Relaxed structures: Pm-3n W(111) on Pmn21 Cu3AsS4(010)

2 cells of W(111) on 2 of Cu3AsS4(010), with [10-1] along [100]; the film is strained by +3.0% and −1.0% in the plane and −0.7% along its normal. The learned potential PET-MAD placed the film on the substrate, for up to three pairs of terminations. DFT then relaxed up to 6 Å on each side of the interface, with the rest of the substrate held and the rest of the film rigid, and the same atoms of each slab alone.

The interface (As16Cu48S64W64), relaxed in r2SCAN+rVV10:
192
Lattice="0 7.3351 0 -12.2147 0 0 0 0 50.4" pbc="T T F"
S -11.546 1.859 7.549
S -5.438 1.859 7.549
S -11.544 5.47 7.552
S -5.437 5.47 7.552
Cu -9.489 1.772 8.267
Cu -3.382 1.772 8.267
Cu -9.488 5.554 8.267
Cu -3.381 5.554 8.267
S -8.39 3.664 8.526
S -2.282 3.664 8.526
As -6.136 3.664 8.633
As -0.029 3.664 8.633
Cu -12.137 7.332 8.759
Cu -6.029 7.332 8.759
S -8.333 7.331 8.866
S -2.226 7.331 8.866
Cu -9.183 3.666 10.701
Cu -3.075 3.666 10.701
S -11.462 3.672 10.753
S -5.355 3.672 10.753
S -11.416 7.334 10.931
As -9.173 7.333 10.945
S -5.309 7.334 10.931
As -3.065 7.333 10.945
S -8.408 1.86 11.937
Cu -6.151 1.872 11.87
S -2.3 1.86 11.937
Cu -0.043 1.872 11.87
S -8.411 5.471 11.937
Cu -6.153 5.469 11.875
S -2.304 5.471 11.937
Cu -0.045 5.469 11.875
S -11.461 1.839 14.002
S -5.354 1.839 14.002
S -11.461 5.497 14.002
S -5.354 5.497 14.002
Cu -9.205 1.821 14.061
Cu -3.098 1.821 14.061
Cu -9.205 5.515 14.061
Cu -3.098 5.515 14.061
S -8.344 3.668 15.045
S -2.236 3.668 15.045
Cu -6.113 0 15.147
Cu -0.006 0 15.147
As -12.213 3.668 15.072
As -6.106 3.668 15.072
S -8.382 0 15.153
S -2.275 0 15.153
As -9.159 0 17.243
As -3.052 0 17.243
S -11.436 3.668 17.162
Cu -9.167 3.668 17.169
S -5.329 3.668 17.162
Cu -3.06 3.668 17.169
S -11.397 0 17.27
S -5.29 0 17.27
S -8.408 1.829 18.313
Cu -6.151 1.847 18.254
S -2.3 1.829 18.313
Cu -0.044 1.847 18.254
S -8.408 5.506 18.313
Cu -6.151 5.488 18.254
S -2.3 5.506 18.313
Cu -0.044 5.488 18.254
S -11.461 1.839 20.385
Cu -9.205 1.821 20.444
S -5.354 1.839 20.385
Cu -3.098 1.821 20.444
S -11.461 5.497 20.385
Cu -9.205 5.515 20.444
S -5.354 5.497 20.385
Cu -3.098 5.515 20.444
S -8.344 3.668 21.428
S -2.236 3.668 21.428
S -8.382 0 21.536
Cu -6.113 0 21.53
S -2.275 0 21.536
Cu -0.006 0 21.53
As -12.213 3.668 21.455
As -6.106 3.668 21.455
S -11.436 3.668 23.545
S -5.329 3.668 23.545
As -9.159 0 23.626
As -3.052 0 23.626
Cu -9.167 3.668 23.551
Cu -3.06 3.668 23.551
S -11.397 0 23.653
S -5.29 0 23.653
Cu -6.151 1.847 24.637
Cu -0.044 1.847 24.637
Cu -6.151 5.488 24.637
Cu -0.044 5.488 24.637
S -8.408 1.829 24.696
S -2.3 1.829 24.696
S -8.408 5.506 24.696
S -2.3 5.506 24.696
S -5.3 2.019 26.688
S -11.45 5.506 26.703
S -5.313 5.5 26.741
Cu -9.225 1.853 26.83
S -11.462 2.008 26.814
Cu -3.04 1.685 26.859
Cu -3.058 5.403 26.863
Cu -9.142 5.555 26.907
Cu -12.152 0.099 27.729
S -8.134 0.102 27.764
Cu -5.819 0.119 27.771
S -8.197 3.617 27.783
S -2.241 3.556 27.936
S -2.161 7.19 27.953
As -12.186 3.824 28.065
As -5.871 3.751 28.053
As -3.789 0.485 29.343
As -9.025 6.295 29.426
S -11.175 6.912 29.721
Cu -9.051 3.871 29.799
Cu -2.773 2.774 30.074
Cu -11.922 4.885 30.367
S -4.713 5.608 30.623
S -5.73 1.918 30.739
S -10.753 2.862 30.838
S -1.823 4.691 31.269
S -8.386 0.894 31.406
Cu -4.678 3.587 31.729
Cu -5.901 6.907 31.887
Cu -10.734 7.055 31.927
S -1.519 0.597 32.016
W -3.853 1.132 32.076
S -7.802 4.301 32.076
W -10.216 4.578 32.373
W -6.725 2.085 32.925
W -1.882 2.957 32.941
W -3.652 5.619 32.922
W -9.834 1.932 33.027
W -0.593 5.759 33.07
W -8.113 6.6 33.129
W -6.058 4.801 33.701
W -12.167 1.111 33.762
W -3.99 2.929 34.3
W -2.603 0.166 34.378
W -5.563 0.289 34.376
W -8.697 3.812 34.45
W -11.704 3.891 34.444
W -10.183 6.566 34.483
W -2.047 4.782 35.127
W -8.134 1.088 35.164
W -6.093 2.943 35.814
W -4.596 5.692 35.826
W -10.7 2.004 35.888
W -1.551 2 35.857
W -7.621 5.655 35.88
W -0.029 6.624 35.894
W -4.089 1.118 36.552
W -10.2 4.762 36.604
W -9.675 0.177 37.312
W -6.627 0.189 37.296
W -8.155 2.923 37.289
W -3.582 3.856 37.277
W -0.551 3.859 37.297
W -2.087 6.615 37.297
W -0.028 1.094 38.016
W -6.136 4.762 38.016
W -5.638 2.004 38.754
W -2.588 2.007 38.751
W -10.215 2.927 38.753
W -11.745 5.671 38.754
W -8.695 5.675 38.751
W -4.107 6.595 38.753
W -8.193 1.096 39.479
W -2.086 4.764 39.479
W -10.766 0.227 40.175
W -1.518 0.173 40.192
W -0.09 2.904 40.158
W -7.626 3.84 40.192
W -4.659 3.895 40.175
W -6.198 6.571 40.158
W -4.12 1.099 40.829
W -10.227 4.767 40.829
W -6.679 1.913 41.642
W -9.667 2.053 41.625
W -0.571 5.581 41.642
W -3.559 5.72 41.625
W -2.152 2.976 41.654
W -8.26 6.643 41.654
W -0.163 1.155 42.371
W -6.27 4.822 42.371
W -4.469 2.887 42.784
W -10.577 6.554 42.784
W -2.654 0.471 42.88
W -11.498 3.654 42.851
W -8.762 4.138 42.88
W -5.39 7.322 42.851

The strained slab of Pm-3n W(111) alone (W64), relaxed in r2SCAN+rVV10:
64
Lattice="0 7.3351 0 -12.2147 0 0 0 0 24" pbc="T T F"
W -4.082 1.1 6.809
W -10.19 4.767 6.809
W -6.749 2.133 7.448
W -1.796 2.964 7.429
W -0.64 5.8 7.447
W -7.903 6.632 7.429
W -9.683 1.793 7.496
W -3.575 5.461 7.496
W -0.01 1.047 7.991
W -6.117 4.714 7.991
W -4.024 2.876 8.643
W -10.131 6.543 8.643
W -5.625 0.215 8.675
W -2.598 0.165 8.651
W -8.706 3.832 8.651
W -11.732 3.882 8.675
W -8.162 1.093 9.493
W -2.054 4.76 9.493
W -10.731 2.011 10.161
W -1.549 1.987 10.165
W -6.104 2.951 10.166
W -7.656 5.654 10.165
W -4.624 5.679 10.161
W -12.211 6.618 10.166
W -4.102 1.087 10.877
W -10.21 4.755 10.877
W -9.696 0.155 11.599
W -6.652 0.18 11.596
W -8.19 2.933 11.592
W -3.589 3.823 11.599
W -0.545 3.848 11.596
W -2.083 6.601 11.592
W -0.037 1.082 12.314
W -6.145 4.75 12.314
W -2.597 1.995 13.049
W -8.704 5.663 13.049
W -5.647 1.992 13.052
W -10.224 2.915 13.051
W -11.754 5.659 13.052
W -4.117 6.583 13.051
W -8.202 1.085 13.777
W -2.095 4.752 13.777
W -10.775 0.215 14.473
W -1.528 0.161 14.49
W -0.099 2.892 14.456
W -7.635 3.828 14.49
W -4.668 3.883 14.473
W -6.207 6.559 14.456
W -4.129 1.087 15.127
W -10.236 4.755 15.127
W -6.688 1.902 15.94
W -9.676 2.041 15.923
W -0.58 5.569 15.94
W -3.568 5.708 15.923
W -2.161 2.964 15.952
W -8.269 6.632 15.952
W -0.172 1.143 16.669
W -6.279 4.81 16.669
W -4.479 2.875 17.081
W -11.507 3.643 17.149
W -10.586 6.543 17.081
W -5.399 7.31 17.149
W -2.663 0.459 17.178
W -8.771 4.126 17.178

The interface (As16Cu48S64W64), relaxed in r2SCAN+rVV10:
192
Lattice="0 7.3351 0 -12.2147 0 0 0 0 50.4" pbc="T T F"
S -11.546 1.859 7.4
S -5.438 1.859 7.4
S -11.544 5.47 7.402
S -5.437 5.47 7.402
Cu -9.489 1.772 8.118
Cu -3.382 1.772 8.118
Cu -9.488 5.554 8.118
Cu -3.381 5.554 8.118
S -8.39 3.664 8.377
S -2.282 3.664 8.377
As -6.136 3.664 8.483
As -0.029 3.664 8.483
Cu -12.137 7.332 8.61
Cu -6.029 7.332 8.61
S -8.333 7.331 8.717
S -2.226 7.331 8.717
S -11.462 3.672 10.604
Cu -9.183 3.666 10.552
S -5.355 3.672 10.604
Cu -3.075 3.666 10.552
S -11.416 7.334 10.781
As -9.173 7.333 10.796
S -5.309 7.334 10.781
As -3.065 7.333 10.796
Cu -6.151 1.872 11.721
Cu -0.043 1.872 11.721
Cu -6.153 5.469 11.726
Cu -0.045 5.469 11.726
S -8.408 1.86 11.788
S -2.3 1.86 11.788
S -8.411 5.471 11.788
S -2.304 5.471 11.788
S -11.461 1.839 13.853
Cu -9.205 1.821 13.912
S -5.354 1.839 13.853
Cu -3.098 1.821 13.912
S -11.461 5.497 13.853
Cu -9.205 5.515 13.912
S -5.354 5.497 13.853
Cu -3.098 5.515 13.912
As -12.213 3.668 14.923
S -8.344 3.668 14.896
As -6.106 3.668 14.923
S -2.236 3.668 14.896
S -8.382 0 15.004
Cu -6.113 0 14.998
S -2.275 0 15.004
Cu -0.006 0 14.998
S -11.436 3.668 17.013
Cu -9.167 3.668 17.019
S -5.329 3.668 17.013
Cu -3.06 3.668 17.019
S -11.397 0 17.121
As -9.159 0 17.094
S -5.29 0 17.121
As -3.052 0 17.094
Cu -6.151 1.847 18.105
Cu -0.044 1.847 18.105
Cu -6.151 5.488 18.105
Cu -0.044 5.488 18.105
S -8.408 1.829 18.164
S -2.3 1.829 18.164
S -8.408 5.506 18.164
S -2.3 5.506 18.164
S -11.461 1.839 20.236
S -5.354 1.839 20.236
S -11.461 5.497 20.236
S -5.354 5.497 20.236
Cu -9.205 1.821 20.295
Cu -3.098 1.821 20.295
Cu -9.205 5.515 20.295
Cu -3.098 5.515 20.295
As -12.213 3.668 21.306
S -8.344 3.668 21.279
As -6.106 3.668 21.306
S -2.236 3.668 21.279
S -8.382 0 21.387
Cu -6.113 0 21.38
S -2.275 0 21.387
Cu -0.006 0 21.38
S -11.436 3.668 23.396
Cu -9.167 3.668 23.402
S -5.329 3.668 23.396
Cu -3.06 3.668 23.402
S -11.397 0 23.504
As -9.159 0 23.477
S -5.29 0 23.504
As -3.052 0 23.477
S -8.408 1.829 24.547
Cu -6.151 1.847 24.488
S -2.3 1.829 24.547
Cu -0.044 1.847 24.488
S -8.408 5.506 24.547
Cu -6.151 5.488 24.488
S -2.3 5.506 24.547
Cu -0.044 5.488 24.488
S -11.499 1.87 26.612
S -5.321 1.867 26.594
Cu -9.275 5.364 26.631
S -11.498 5.454 26.617
S -5.311 5.497 26.619
Cu -9.234 1.702 26.741
Cu -3.051 1.921 26.72
Cu -3.024 5.66 26.682
S -8.264 7.14 27.538
S -8.246 3.615 27.551
S -2.127 3.782 27.629
Cu -0.109 7.323 27.658
Cu -6.005 0.015 27.805
As -5.938 3.664 27.823
S -2.317 0.121 27.884
As -12.071 3.68 27.917
As -9.189 0.84 29.223
S -11.28 0.055 29.7
Cu -8.307 4.123 29.677
Cu -2.515 4.402 29.742
S -5.111 0.05 29.999
As -2.942 6.762 30.035
S -4.539 3.869 30.502
S -1.88 2.203 30.816
S -8.188 5.972 30.844
S -9.99 3.168 30.867
Cu -6.019 5.458 31.185
Cu -12.02 1.653 31.291
S -0.906 5.067 31.562
S -7.273 1.456 31.677
Cu -11.477 6.74 31.919
Cu -5.743 3.103 32.107
W -2.447 0.526 32.423
W -3.562 5.022 32.375
W -5.2 0.279 32.492
W -9.598 1.481 32.577
W -8.495 4.29 32.559
W -11.323 3.965 32.68
W -1.675 3.122 33.022
W -7.731 6.801 33.1
W -5.648 5.031 33.912
W -1.141 5.981 33.854
W -11.765 1.302 33.95
W -4.168 2.186 33.958
W -7.251 2.331 33.989
W -10.273 5.905 34.02
W -9.795 3.155 34.725
W -3.679 6.817 34.657
W -1.651 1.345 35.332
W -3.14 4.087 35.309
W -9.237 0.408 35.383
W -6.233 0.419 35.36
W -0.171 4.097 35.353
W -7.736 5.022 35.379
W -5.701 3.18 36.078
W -11.842 6.835 36.08
W -3.687 1.348 36.804
W -11.35 2.254 36.806
W -8.279 2.269 36.816
W -9.792 5.011 36.82
W -5.214 5.93 36.807
W -2.178 5.929 36.791
W -1.674 3.176 37.516
W -7.771 6.845 37.527
W -10.33 0.416 38.25
W -4.222 4.083 38.25
W -1.156 0.417 38.26
W -5.747 1.345 38.255
W -7.263 4.085 38.26
W -11.854 5.012 38.255
W -9.821 3.18 38.962
W -3.713 6.847 38.962
W -7.818 1.329 39.679
W -3.174 2.263 39.693
W -0.174 2.292 39.673
W -1.711 4.996 39.679
W -9.282 5.931 39.693
W -6.281 5.96 39.673
W -5.749 3.173 40.364
W -11.856 6.841 40.364
W -5.205 0.439 41.171
W -2.19 0.372 41.165
W -9.894 1.394 41.178
W -8.297 4.039 41.165
W -11.313 4.107 41.171
W -3.787 5.062 41.178
W -1.728 3.194 41.855
W -7.835 6.861 41.855
W -12.097 1.311 42.43
W -7.163 2.13 42.417
W -4.333 2.474 42.424
W -5.99 4.978 42.43
W -1.056 5.798 42.417
W -10.44 6.141 42.424
W -9.845 3.174 43.02
W -3.738 6.841 43.02

The strained slab of Pm-3n W(111) alone (W64), relaxed in r2SCAN+rVV10:
64
Lattice="0 7.3351 0 -12.2147 0 0 0 0 24" pbc="T T F"
W -5.176 0.11 6.877
W -2.369 0.679 6.889
W -9.422 1.459 6.878
W -11.291 3.778 6.88
W -8.464 4.352 6.893
W -3.313 5.127 6.877
W -1.586 3.192 7.421
W -7.688 6.865 7.422
W -11.719 1.32 8.056
W -4.234 2.238 8.079
W -7.22 2.379 8.065
W -5.612 4.991 8.054
W -10.341 5.9 8.078
W -1.114 6.041 8.062
W -9.757 3.194 8.895
W -3.651 6.863 8.897
W -9.253 0.4 9.538
W -3.146 4.069 9.541
W -0.13 4.134 9.549
W -6.238 0.47 9.551
W -1.576 1.387 9.566
W -7.683 5.056 9.566
W -5.704 3.198 10.246
W -11.811 6.863 10.245
W -3.666 1.387 10.986
W -11.312 2.272 10.982
W -8.255 2.264 10.989
W -9.775 5.054 10.985
W -5.205 5.941 10.983
W -2.145 5.932 10.99
W -1.638 3.198 11.714
W -7.747 6.866 11.714
W -10.304 0.428 12.43
W -1.13 0.43 12.439
W -5.721 1.357 12.435
W -7.237 4.097 12.439
W -4.196 4.096 12.43
W -11.828 5.025 12.435
W -9.795 3.192 13.141
W -3.687 6.859 13.141
W -7.792 1.341 13.859
W -3.148 2.276 13.873
W -0.148 2.304 13.852
W -1.685 5.009 13.859
W -9.255 5.943 13.873
W -6.255 5.972 13.852
W -5.723 3.185 14.543
W -11.83 6.853 14.543
W -2.163 0.384 15.344
W -8.271 4.052 15.344
W -5.179 0.452 15.351
W -9.868 1.407 15.358
W -11.287 4.119 15.351
W -3.76 5.074 15.358
W -1.702 3.206 16.034
W -7.809 6.874 16.034
W -12.071 1.323 16.61
W -7.137 2.142 16.597
W -4.307 2.486 16.603
W -5.964 4.99 16.61
W -1.03 5.81 16.597
W -10.414 6.154 16.603
W -9.819 3.186 17.2
W -3.712 6.854 17.2
